Relaxed surfaces of BaGeAs2 (I-42d)

Miller indices refer to the conventional cell with roughly a = 7.5 Å, c = 8.0 Å. A slab's termination, or an adsorbate's site, needn't be the most stable one. Unless it was free, the lattice is the bulk crystal's, which may come from another functional.

A (110) slab (12 As, 6 Ba and 6 Ge atoms), relaxed in r2SCAN:
24
Lattice="6.6767 0 0 -1.695 6.4579 0 0 0 29.9834" pbc="T T F"
As 5.723 0.014 7.743
Ba 5.624 3.288 8.282
Ge 3.734 0.139 8.841
As 2.265 2.08 8.809
As 1.31 5.211 10.609
Ba 6.673 0 11.003
Ge 2.471 3.102 11.024
As 4.826 2.718 11.465
As 1.453 2.576 13.179
Ge 5.804 3.136 13.666
Ba 1.612 6.335 13.704
As 4.711 5.256 14.162
As 5.559 2.027 15.822
Ba 2.46 3.106 16.279
Ge 4.956 6.365 16.318
As 0.605 5.805 16.804
As 3.979 5.947 18.518
Ba 5.825 3.229 18.981
Ge 1.623 6.331 18.959
As 2.158 1.982 19.374
Ge 2.886 3.368 21.143
As 1.418 5.309 21.174
Ba 6.471 0.059 21.701
As 4.875 3.243 22.24

A (211) slab (16 As, 8 Ba and 8 Ge atoms), relaxed in r2SCAN with the first 13 atoms held:
32
Lattice="6.6767 0 0 0.7959 11.0355 0 0 0 27.5048" pbc="T T F"
Ba 2.491 10.432 11.871
As 5.589 9.232 11.974
As 6.437 5.595 12.05
As 3.18 2.816 12.465
Ge 0.847 3.497 12.644
Ge 6.677 7.597 13.418
As 2.333 7.38 14.087
Ba 5.033 0.662 14.191
Ba 4.186 4.763 14.964
As 0.608 3.564 15.068
As 2.251 10.962 15.144
As 5.671 8.183 15.559
Ge 3.338 8.864 15.738
Ba 0.483 0.225 8.17
As 3.56 7.931 8.249
As 3.61 4.137 8.542
Ba 6.81 5.073 8.842
As 3.744 0.365 8.944
As 1.455 8.286 9.478
Ge 5.389 9.132 9.509
Ge 4.136 2.498 10.215
As 6.481 2.058 10.93
Ba 3.283 6.15 11.148
Ge 1.74 1.934 16.481
As 4.07 1.542 17.106
Ba 1.166 5.9 17.367
Ge 5.397 3.209 18.029
Ba 7.105 10.343 18.015
As 3.109 8.618 18.163
As 4.219 5.219 18.31
Ge 5.216 7.45 18.28
As 0.891 2.53 18.698

A (102) slab (24 As, 12 Ba and 12 Ge atoms), relaxed in r2SCAN:
48
Lattice="7.4763 0 0 0 17.0323 0 0 0 25.4052" pbc="T T F"
As 5.091 13.176 7.905
As 4.841 8.592 8.133
As 6.214 16.659 8.101
Ba 7.233 10.736 8.425
As 5.873 3.498 8.627
Ba 7.27 6.444 8.565
Ge 6.867 14.424 8.585
Ge 7.316 1.632 8.711
As 2.022 1.334 9.477
Ge 3.797 3.009 9.905
Ge 3.938 7.265 9.895
As 1.224 13.537 9.856
Ba 3.806 15.646 10.018
As 2.664 5.143 10.146
As 1.854 8.634 10.198
Ba 3.763 11.302 10.174
As 4.991 1.686 11.637
As 5.64 6.712 11.603
Ba 0.027 3.942 11.846
Ge 0.166 12.423 11.803
Ba 0.127 16.735 11.804
Ge 0.121 8.166 11.877
As 6.423 10.329 11.887
As 5.792 13.984 12.188
As 2.053 11.836 13.217
Ge 3.859 0.622 13.528
As 2.685 15.491 13.518
Ba 3.765 4.846 13.559
Ba 3.866 9.085 13.601
Ge 3.904 13.397 13.602
As 1.902 2.076 13.802
As 1.253 7.102 13.768
As 5.593 0.154 15.207
Ba 0.024 14.518 15.231
As 6.402 3.645 15.259
Ba 0.068 10.174 15.387
Ge 0.2 1.523 15.51
Ge 0.059 5.778 15.5
As 4.963 12.283 15.549
As 5.76 7.453 15.928
Ge 3.577 7.156 16.694
Ba 3.532 2.343 16.84
As 2.135 5.289 16.778
Ge 3.129 11.396 16.82
Ba 3.495 15.084 16.98
As 1.103 0.195 17.272
As 2.476 9.161 17.304
As 1.352 12.644 17.5
